Relaxed point defects in Co5Fe4Ge (C2/m)

Each is one defect in a periodic cell, named by the atoms that it adds and removes. Nearby atoms may have rearranged, and its site needn't be the most stable one. Unless it was free, the lattice is the bulk crystal's, which may come from another functional.

One Fe vacancy (Co40Fe31Ge8, net moment 161.4 μB), relaxed in r2SCAN:
79
Lattice="1.3452 8.0548 -4.7487 1.3452 -8.0548 -4.7487 -13.424 0 4.7239" pbc="T T T"
Co 0.652 -2.013 -6.652
Co 0.652 2.013 -6.652
Fe -0.662 0 -6.192
Co -2.002 -2.008 -5.697
Co -2.002 2.008 -5.697
Fe -3.464 0 -5.288
Co 1.347 -4.024 -4.763
Co 1.347 4.024 -4.763
Co -4.683 -2.051 -4.74
Co -4.683 2.051 -4.74
Co -6.035 0 -4.489
Fe -0.002 -6.041 -4.282
Fe -0.006 -2.008 -4.282
Fe -0.006 2.008 -4.282
Fe -0.002 6.041 -4.282
Co -7.392 -2.013 -3.857
Co -1.393 0 -3.851
Co -7.392 2.013 -3.857
Co -1.364 -4.026 -3.832
Co -1.364 4.026 -3.832
Fe -8.695 0 -3.361
Fe -2.695 -6.04 -3.332
Fe -2.706 -2.014 -3.335
Fe -2.706 2.014 -3.335
Fe -2.695 6.04 -3.332
Co -4.012 -4.054 -2.863
Co -10.03 -2.013 -2.898
Co -4.019 0 -2.893
Co -10.03 2.013 -2.898
Co -4.012 4.054 -2.863
Ge -5.423 -6.125 -2.376
Ge -5.377 -2.013 -2.392
Ge -11.394 0 -2.413
Ge 0.651 0 -2.404
Ge -5.377 2.013 -2.392
Ge -5.423 6.125 -2.376
Co -6.732 -4.047 -1.915
Co -0.702 -2.017 -1.905
Co -6.728 0 -1.913
Co -0.702 2.017 -1.905
Co -6.732 4.047 -1.915
Fe -7.98 -6.147 -1.453
Fe -8.027 -2.013 -1.47
Fe -2.011 0 -1.456
Fe -8.027 2.013 -1.47
Fe -7.98 6.147 -1.453
Fe -2.008 -4.035 -1.444
Fe -2.008 4.035 -1.444
Co -9.356 -4.044 -0.97
Co -9.359 0 -0.964
Co -9.356 4.044 -0.97
Co -3.332 -2.014 -0.944
Co -3.332 2.014 -0.944
Fe -10.72 -6.04 -0.522
Fe -4.695 -4.022 -0.495
Fe -10.72 -2.015 -0.519
Fe -4.695 0 -0.513
Fe -10.72 2.015 -0.519
Fe -4.695 4.022 -0.495
Fe -10.72 6.04 -0.522
Co -6.044 -2.01 -0.01
Co -12.071 0 -0.04
Co -0.004 0 -0.013
Co -6.044 2.01 -0.01
Fe -7.39 -4.031 0.455
Fe -7.409 0 0.524
Fe -7.39 4.031 0.455
Co -8.751 -2.022 0.883
Co -2.704 0 0.912
Co -8.751 2.022 0.883
Fe -10.069 -4.023 1.401
Fe -10.034 0 1.422
Fe -10.069 4.023 1.401
Co -11.372 -2.008 1.851
Co -5.316 0 1.859
Co -11.372 2.008 1.851
Ge -12.743 -4.024 2.337
Ge -12.743 4.024 2.337
Co -10.78 0 3.761

One Co vacancy (Co39Fe32Ge8, net moment 163.3 μB), relaxed in r2SCAN:
79
Lattice="1.3452 8.0548 -4.7487 1.3452 -8.0548 -4.7487 -13.424 0 4.7239" pbc="T T T"
Ge 2.041 0 -7.22
Co -5.386 0 -6.652
Co 0.657 -2.003 -6.649
Co 0.657 2.003 -6.649
Fe -0.652 0 -6.178
Co -1.984 -2.015 -5.688
Co -8.006 0 -5.697
Co -1.984 2.015 -5.688
Fe -3.337 0 -5.236
Co -4.692 -2.013 -4.76
Co -4.692 2.013 -4.76
Co 1.345 -4.036 -4.749
Co 1.345 0 -4.749
Co 1.345 4.036 -4.749
Fe 0.031 -6.099 -4.286
Fe -6.049 -4.023 -4.282
Fe 0.003 -2.016 -4.279
Fe -6.042 0 -4.275
Fe 0.003 2.016 -4.279
Fe -6.049 4.023 -4.282
Fe 0.031 6.099 -4.286
Co -1.353 -4.041 -3.833
Co -7.412 -2.007 -3.833
Co -1.35 0 -3.815
Co -7.412 2.007 -3.833
Co -1.353 4.041 -3.833
Fe -8.796 0 -3.373
Fe -2.69 -6.041 -3.329
Fe -8.738 -4.03 -3.334
Fe -2.687 -2.015 -3.326
Fe -2.687 2.015 -3.326
Fe -8.738 4.03 -3.334
Fe -2.69 6.041 -3.329
Co -3.996 -4.027 -2.871
Co -10.037 -2.03 -2.87
Co -3.982 0 -2.862
Co -10.037 2.03 -2.87
Co -3.996 4.027 -2.871
Ge -5.367 -6.039 -2.387
Ge 0.673 -4.027 -2.374
Ge -5.367 -2.012 -2.387
Ge -5.367 2.012 -2.387
Ge 0.673 4.027 -2.374
Ge -5.367 6.039 -2.387
Co -6.737 -4.027 -1.902
Co -0.697 -2.03 -1.904
Co -6.751 0 -1.911
Co -0.697 2.03 -1.904
Co -6.737 4.027 -1.902
Fe -8.043 -6.041 -1.444
Fe -1.995 -4.03 -1.44
Fe -8.047 -2.015 -1.447
Fe -1.937 0 -1.4
Fe -8.047 2.015 -1.447
Fe -1.995 4.03 -1.44
Fe -8.043 6.041 -1.444
Co -9.384 0 -0.959
Co -9.381 -4.041 -0.941
Co -3.322 -2.007 -0.941
Co -3.322 2.007 -0.941
Co -9.381 4.041 -0.941
Fe -10.765 -6.099 -0.488
Fe -4.684 -4.023 -0.492
Fe -10.737 -2.016 -0.494
Fe -4.692 0 -0.499
Fe -10.737 2.016 -0.494
Fe -4.684 4.023 -0.492
Fe -10.765 6.099 -0.488
Co -6.042 -2.013 -0.014
Co -6.042 2.013 -0.014
Fe -7.396 0 0.462
Co -8.75 -2.015 0.915
Co -2.727 0 0.924
Co -8.75 2.015 0.915
Fe -10.081 0 1.405
Co -11.391 -2.003 1.876
Co -5.347 0 1.879
Co -11.391 2.003 1.876
Ge -12.775 0 2.446

One Ge vacancy (Co40Fe32Ge7, net moment 164.9 μB), relaxed in r2SCAN:
79
Lattice="1.3452 8.0548 -4.7487 1.3452 -8.0548 -4.7487 -13.424 0 4.7239" pbc="T T T"
Co 2.047 0 -7.256
Co 0.661 -1.993 -6.658
Co 0.661 1.993 -6.658
Fe -0.627 0 -6.191
Co -1.983 -2.015 -5.693
Co -8.011 0 -5.702
Co -1.983 2.015 -5.693
Fe -3.335 0 -5.244
Co 1.342 -4.035 -4.751
Co -4.695 -2.012 -4.764
Co 1.345 0 -4.76
Co -4.695 2.012 -4.764
Co 1.342 4.035 -4.751
Fe 0.04 -6.134 -4.264
Fe 0.003 -2.013 -4.286
Fe -6.054 0 -4.274
Fe 0.003 2.013 -4.286
Fe 0.04 6.134 -4.264
Co -1.355 -4.041 -3.835
Co -7.42 -2.007 -3.836
Co -1.352 0 -3.82
Co -7.42 2.007 -3.836
Co -1.355 4.041 -3.835
Fe -8.848 0 -3.369
Fe -2.686 -6.043 -3.334
Fe -2.688 -2.014 -3.331
Fe -2.688 2.014 -3.331
Fe -2.686 6.043 -3.334
Co -3.999 -4.026 -2.875
Co -10.044 -2.035 -2.866
Co -3.984 0 -2.869
Co -10.044 2.035 -2.866
Co -3.999 4.026 -2.875
Ge -5.369 -6.04 -2.39
Ge 0.667 -4.02 -2.377
Ge -5.372 -2.01 -2.391
Ge -5.372 2.01 -2.391
Ge 0.667 4.02 -2.377
Ge -5.369 6.04 -2.39
Ge 0.644 0 -2.277
Co -6.742 -4.027 -1.905
Co -0.701 -2.027 -1.907
Co -6.76 0 -1.914
Co -0.701 2.027 -1.907
Co -6.742 4.027 -1.905
Fe -8.057 -2.012 -1.455
Fe -8.057 2.012 -1.455
Fe -8.048 -6.042 -1.447
Fe -1.996 -4.022 -1.438
Fe -1.939 0 -1.393
Fe -1.996 4.022 -1.438
Fe -8.048 6.042 -1.447
Co -9.401 0 -0.974
Co -9.385 -4.042 -0.945
Co -3.324 -2.005 -0.944
Co -3.324 2.005 -0.944
Co -9.385 4.042 -0.945
Fe -10.773 -6.102 -0.484
Fe -4.685 -4.022 -0.496
Fe -10.747 -1.998 -0.518
Fe -4.7 0 -0.507
Fe -10.747 1.998 -0.518
Fe -4.685 4.022 -0.496
Fe -10.773 6.102 -0.484
Co -6.046 -2.014 -0.018
Co -6.046 2.014 -0.018
Fe -7.4 -4.032 0.464
Fe -7.397 0 0.461
Fe -7.4 4.032 0.464
Co -8.755 -2.012 0.909
Co -2.731 0 0.927
Co -8.755 2.012 0.909
Fe -10.088 -4.015 1.407
Fe -10.088 0 1.394
Fe -10.088 4.015 1.407
Co -11.394 -1.999 1.871
Co -5.348 0 1.874
Co -11.394 1.999 1.871
Co -8.081 0 2.842
